Relaxed structures: I4/mmm In(001) on F-43m CuI(100)

13 cells of In(001) on 8 of CuI(100), with [2-30] along [001]; the film is strained by +0.4% and +0.4% in the plane and −0.7% along its normal. The learned potential PET-MAD placed the film on the substrate, for up to three pairs of terminations. DFT then relaxed up to 6 Å on each side of the interface, with the rest of the substrate held and the rest of the film rigid, and the same atoms of each slab alone.

The interface (Cu56I56In65), relaxed in r2SCAN+rVV10:
177
Lattice="8.4643 8.4643 0 -8.4643 8.4643 0 0 0 44.8" pbc="T T F"
I -0.122 2.044 7.07
I -4.354 6.276 7.07
I 0.113 6.284 7.082
I 4.111 6.276 7.07
I -4.119 10.516 7.082
I -0.122 10.508 7.07
I 4.345 10.516 7.082
I 0.113 14.748 7.082
Cu 2.108 2.865 7.88
Cu -2.124 7.097 7.88
Cu 6.34 7.097 7.88
Cu 2.108 11.33 7.88
Cu 0.019 4.155 8.565
Cu -4.213 8.387 8.565
Cu -0.026 8.394 8.571
Cu 4.252 8.387 8.565
Cu -4.258 12.626 8.571
Cu 0.019 12.619 8.565
Cu 4.207 12.626 8.571
Cu -0.026 16.858 8.571
I -2.119 4.219 10.17
I 2.112 4.225 10.226
I -6.351 8.452 10.17
I -2.12 8.457 10.226
I 2.113 8.452 10.17
I 6.345 8.457 10.226
I -2.119 12.684 10.17
I 2.112 12.689 10.226
Cu -2.116 2.116 11.694
Cu 2.116 2.116 11.694
Cu -6.348 6.348 11.694
Cu -2.116 6.348 11.694
Cu 2.116 6.348 11.694
Cu 6.348 6.348 11.694
Cu -2.116 10.58 11.694
Cu 2.116 10.58 11.694
I 0 2.116 13.191
I -4.232 6.348 13.191
I 0 6.348 13.191
I 4.232 6.348 13.191
I -4.232 10.58 13.191
I 0 10.58 13.191
I 4.232 10.58 13.191
I 0 14.812 13.191
Cu 0 0 14.687
Cu -4.232 4.232 14.687
Cu 0 4.232 14.687
Cu 4.232 4.232 14.687
Cu -4.232 8.464 14.687
Cu 0 8.464 14.687
Cu 4.232 8.464 14.687
Cu 0 12.696 14.687
I -2.116 4.232 16.183
I 2.116 4.232 16.183
I -6.348 8.464 16.183
I -2.116 8.464 16.183
I 2.116 8.464 16.183
I 6.348 8.464 16.183
I -2.116 12.696 16.183
I 2.116 12.696 16.183
Cu -2.116 2.116 17.679
Cu 2.116 2.116 17.679
Cu -6.348 6.348 17.679
Cu -2.116 6.348 17.679
Cu 2.116 6.348 17.679
Cu 6.348 6.348 17.679
Cu -2.116 10.58 17.679
Cu 2.116 10.58 17.679
I 0 2.116 19.176
I -4.232 6.348 19.176
I 0 6.348 19.176
I 4.232 6.348 19.176
I -4.232 10.58 19.176
I 0 10.58 19.176
I 4.232 10.58 19.176
I 0 14.812 19.176
Cu 0 0 20.672
Cu -4.232 4.232 20.672
Cu 0 4.232 20.672
Cu 4.232 4.232 20.672
Cu -4.232 8.464 20.672
Cu 0 8.464 20.672
Cu 4.232 8.464 20.672
Cu 0 12.696 20.672
I -6.35 8.465 22.137
I 2.116 12.671 22.141
I -2.123 4.25 22.155
I 2.125 4.292 22.172
I 6.341 8.444 22.157
I -2.11 8.457 22.164
I 2.118 8.452 22.189
I -2.122 12.696 22.168
Cu 2.101 2.141 23.59
Cu -6.302 6.331 23.595
Cu 6.21 10.577 23.612
Cu 6.331 6.334 23.689
Cu -2.099 6.353 23.688
Cu -2.115 10.574 23.663
Cu 2.145 10.577 23.685
Cu 2.163 6.372 23.771
I -0.054 2.039 25.021
I -4.245 6.35 25.138
I -4.274 10.606 25.099
I 0 10.557 25.145
I 0.046 14.809 25.097
I 0.002 6.276 25.198
I 4.209 10.69 25.206
I 4.3 6.446 25.258
Cu -0.128 4.031 26.668
Cu -4.467 8.487 26.654
Cu 0.039 12.735 26.685
Cu 4.983 7.317 27.823
In -2.495 4.216 28.016
In 3.091 9.171 28.022
In 2.33 12.347 28.046
In -6.472 7.325 28.122
In 0.119 8.407 28.052
In 6.511 9.492 28.059
In 1.101 1.995 28.228
In -1.189 14.541 28.331
In -2.784 7.462 28.369
In 3.841 5.006 28.453
In -4.15 10.418 28.5
In -1.103 11.365 28.592
In 0.732 5.182 28.79
In -4.609 5.595 30.327
In 4.393 10.978 30.436
In 5.009 7.682 30.578
In 1.258 10.35 30.599
In -0.114 16.662 30.6
In -0.942 2.888 30.76
In -1.437 6.126 30.841
In 1.826 7.184 30.81
In 0.664 13.491 30.752
In 2.442 3.467 30.931
In -5.299 8.656 30.907
In -1.972 9.386 30.874
In -2.69 12.81 30.939
In 1.177 1.624 33.204
In -2.729 4.228 33.204
In 0.526 4.879 33.204
In 3.782 5.53 33.204
In -6.636 6.832 33.204
In -3.38 7.484 33.204
In -0.125 8.135 33.204
In 3.131 8.786 33.204
In 6.386 9.437 33.204
In -4.032 10.739 33.204
In -0.776 11.39 33.204
In 2.479 12.041 33.204
In -1.427 14.646 33.204
In -0.775 2.921 35.545
In 2.481 3.572 35.545
In -4.682 5.525 35.545
In -1.426 6.176 35.545
In 1.829 6.827 35.545
In 5.085 7.478 35.545
In -5.333 8.78 35.545
In -2.077 9.431 35.545
In 1.178 10.083 35.545
In 4.434 10.734 35.545
In -2.728 12.687 35.545
In 0.527 13.338 35.545
In -0.124 16.594 35.545
In 1.179 1.622 37.888
In -2.728 4.227 37.888
In 0.527 4.878 37.888
In 3.783 5.529 37.888
In -6.635 6.831 37.888
In -3.379 7.482 37.888
In -0.124 8.133 37.888
In 3.132 8.784 37.888
In 6.387 9.435 37.888
In -4.03 10.738 37.888
In -0.775 11.389 37.888
In 2.481 12.04 37.888
In -1.426 14.644 37.888

The strained slab of I4/mmm In(001) alone (In65), relaxed in r2SCAN+rVV10:
65
Lattice="8.4643 8.4643 0 -8.4643 8.4643 0 0 0 22.4" pbc="T T F"
In 1.219 1.669 6.397
In -2.687 4.273 6.397
In 0.568 4.924 6.397
In 3.824 5.575 6.397
In -6.594 6.878 6.397
In -3.338 7.529 6.397
In -0.083 8.18 6.397
In 3.173 8.831 6.397
In 6.428 9.482 6.397
In -3.989 10.784 6.397
In -0.734 11.435 6.397
In 2.522 12.086 6.397
In -1.385 14.691 6.397
In -0.734 2.971 8.76
In 2.522 3.622 8.76
In -4.64 5.575 8.76
In -1.385 6.227 8.76
In 1.871 6.878 8.76
In 5.126 7.529 8.76
In -5.292 8.831 8.76
In -2.036 9.482 8.76
In 1.219 10.133 8.76
In 4.475 10.784 8.76
In -2.687 12.738 8.76
In 0.568 13.389 8.76
In -0.083 16.644 8.76
In 1.22 1.667 11.197
In -2.686 4.272 11.197
In 0.569 4.923 11.197
In 3.825 5.574 11.197
In -6.593 6.876 11.197
In -3.337 7.527 11.197
In -0.082 8.178 11.197
In 3.174 8.829 11.197
In 6.429 9.48 11.197
In -3.988 10.783 11.197
In -0.733 11.434 11.197
In 2.522 12.085 11.197
In -1.384 14.689 11.197
In -0.732 2.964 13.538
In 2.524 3.615 13.538
In -4.638 5.568 13.538
In -1.383 6.22 13.538
In 1.873 6.871 13.538
In 5.128 7.522 13.538
In -5.29 8.824 13.538
In -2.034 9.475 13.538
In 1.221 10.126 13.538
In 4.477 10.777 13.538
In -2.685 12.73 13.538
In 0.57 13.382 13.538
In -0.081 16.637 13.538
In 1.222 1.666 15.88
In -2.685 4.27 15.88
In 0.571 4.921 15.88
In 3.826 5.572 15.88
In -6.592 6.875 15.88
In -3.336 7.526 15.88
In -0.081 8.177 15.88
In 3.175 8.828 15.88
In 6.43 9.479 15.88
In -3.987 10.781 15.88
In -0.732 11.432 15.88
In 2.524 12.083 15.88
In -1.383 14.688 15.88

The interface (Cu56I56In65), relaxed in r2SCAN+rVV10:
177
Lattice="8.4643 8.4643 0 -8.4643 8.4643 0 0 0 48" pbc="T T F"
I -0.016 2.108 6.985
I -4.248 6.34 6.985
I 4.216 6.34 6.985
I -0.016 10.572 6.985
Cu -0.004 0.801 9.088
Cu -0.004 3.424 9.084
Cu -4.236 5.033 9.088
Cu 4.228 5.033 9.088
Cu -4.236 7.657 9.084
Cu 4.228 7.657 9.084
Cu -0.004 9.265 9.088
Cu -0.004 11.889 9.084
I -2.119 4.234 10.305
I 2.111 4.23 10.306
I -6.351 8.466 10.305
I -2.121 8.462 10.306
I 2.114 8.466 10.305
I 6.343 8.462 10.306
I -2.119 12.698 10.305
I 2.111 12.694 10.306
Cu -2.106 6.347 11.812
Cu 2.11 6.347 11.808
Cu -6.338 10.579 11.812
Cu -2.122 10.579 11.808
Cu 2.126 10.579 11.812
Cu 6.342 10.579 11.808
Cu -2.106 14.812 11.812
Cu 2.11 14.811 11.808
I 0 2.116 13.311
I -4.232 6.348 13.311
I 0 6.348 13.311
I 4.232 6.348 13.311
I -4.232 10.58 13.311
I 0 10.58 13.311
I 4.232 10.58 13.311
I 0 14.812 13.311
Cu 0 0 14.807
Cu -4.232 4.232 14.807
Cu 0 4.232 14.807
Cu 4.232 4.232 14.807
Cu -4.232 8.464 14.807
Cu 0 8.464 14.807
Cu 4.232 8.464 14.807
Cu 0 12.696 14.807
I -2.116 4.232 16.304
I 2.116 4.232 16.304
I -6.348 8.464 16.304
I -2.116 8.464 16.304
I 2.116 8.464 16.304
I 6.348 8.464 16.304
I -2.116 12.696 16.304
I 2.116 12.696 16.304
Cu -2.116 2.116 17.8
Cu 2.116 2.116 17.8
Cu -6.348 6.348 17.8
Cu -2.116 6.348 17.8
Cu 2.116 6.348 17.8
Cu 6.348 6.348 17.8
Cu -2.116 10.58 17.8
Cu 2.116 10.58 17.8
I 0 2.116 19.296
I -4.232 6.348 19.296
I 0 6.348 19.296
I 4.232 6.348 19.296
I -4.232 10.58 19.296
I 0 10.58 19.296
I 4.232 10.58 19.296
I 0 14.812 19.296
Cu 0 0 20.793
Cu -4.232 4.232 20.793
Cu 0 4.232 20.793
Cu 4.232 4.232 20.793
Cu -4.232 8.464 20.793
Cu 0 8.464 20.793
Cu 4.232 8.464 20.793
Cu 0 12.696 20.793
I -2.116 4.232 22.289
I 2.116 4.232 22.289
I -6.348 8.464 22.289
I -2.116 8.464 22.289
I 2.116 8.464 22.289
I 6.348 8.464 22.289
I -2.116 12.696 22.289
I 2.116 12.696 22.289
Cu -2.113 2.114 23.786
Cu 2.104 2.119 23.786
Cu 2.123 6.345 23.78
Cu -2.104 6.354 23.784
Cu 6.346 6.352 23.781
Cu -2.124 10.576 23.787
Cu 2.123 10.586 23.788
Cu 2.105 14.809 23.785
I -0.004 2.112 25.305
I -4.233 6.343 25.251
I 0.012 6.343 25.273
I 4.232 6.35 25.285
I -4.243 10.579 25.282
I -0.002 10.581 25.269
I 4.239 10.572 25.289
I -0.01 14.813 25.28
Cu -5.056 8.46 26.442
Cu -0.833 12.7 26.45
Cu -3.412 4.215 26.451
Cu -0.849 4.218 26.457
Cu 3.388 8.448 26.466
Cu -7.62 8.467 26.465
Cu 0.816 8.455 26.452
Cu -3.408 12.702 26.456
I -2.136 4.522 28.553
I -6.321 8.27 28.565
I 2.094 8.576 28.573
I -2.118 12.605 28.566
In -3.458 10.206 31.618
In -0.107 10.724 31.567
In 3.203 11.261 31.632
In 1.003 4.33 31.689
In 4.242 4.931 31.688
In -5.875 6.015 31.681
In -2.876 6.961 31.658
In 0.25 7.475 31.674
In 4.041 8.1 31.729
In 7.225 8.735 31.694
In -0.541 14.017 31.678
In -6.637 9.702 31.807
In -2.097 3.362 31.856
In 1.793 9.347 33.9
In -2.032 12.109 33.88
In 2.387 6.256 34.03
In -4.703 8.219 34.04
In 0.676 15.924 34.042
In -4.039 4.822 34.071
In -0.928 5.582 34.053
In 5.854 6.763 34.06
In -1.507 8.893 34.078
In -5.322 11.528 34.149
In 1.236 12.573 34.084
In -0.112 2.295 34.188
In 5.086 9.98 34.175
In -2.074 3.59 36.512
In 1.182 4.241 36.512
In 4.437 4.892 36.512
In -5.98 6.194 36.512
In -2.725 6.845 36.512
In 0.531 7.496 36.512
In 3.786 8.148 36.512
In 7.042 8.799 36.512
In -6.631 9.45 36.512
In -3.376 10.101 36.512
In -0.12 10.752 36.512
In 3.135 11.403 36.512
In -0.771 14.007 36.512
In -0.119 2.282 38.853
In -4.026 4.887 38.853
In -0.77 5.538 38.853
In 2.485 6.189 38.853
In 5.741 6.84 38.853
In -4.677 8.142 38.853
In -1.421 8.793 38.853
In 1.834 9.444 38.853
In 5.09 10.095 38.853
In -5.328 11.398 38.853
In -2.072 12.049 38.853
In 1.183 12.7 38.853
In 0.532 15.955 38.853
In -2.072 3.588 41.195
In 1.183 4.24 41.195
In 4.439 4.891 41.195
In -5.979 6.193 41.195
In -2.723 6.844 41.195
In 0.532 7.495 41.195
In 3.788 8.146 41.195
In 7.043 8.797 41.195
In -6.63 9.448 41.195
In -3.374 10.099 41.195
In -0.119 10.751 41.195
In 3.136 11.402 41.195
In -0.77 14.006 41.195
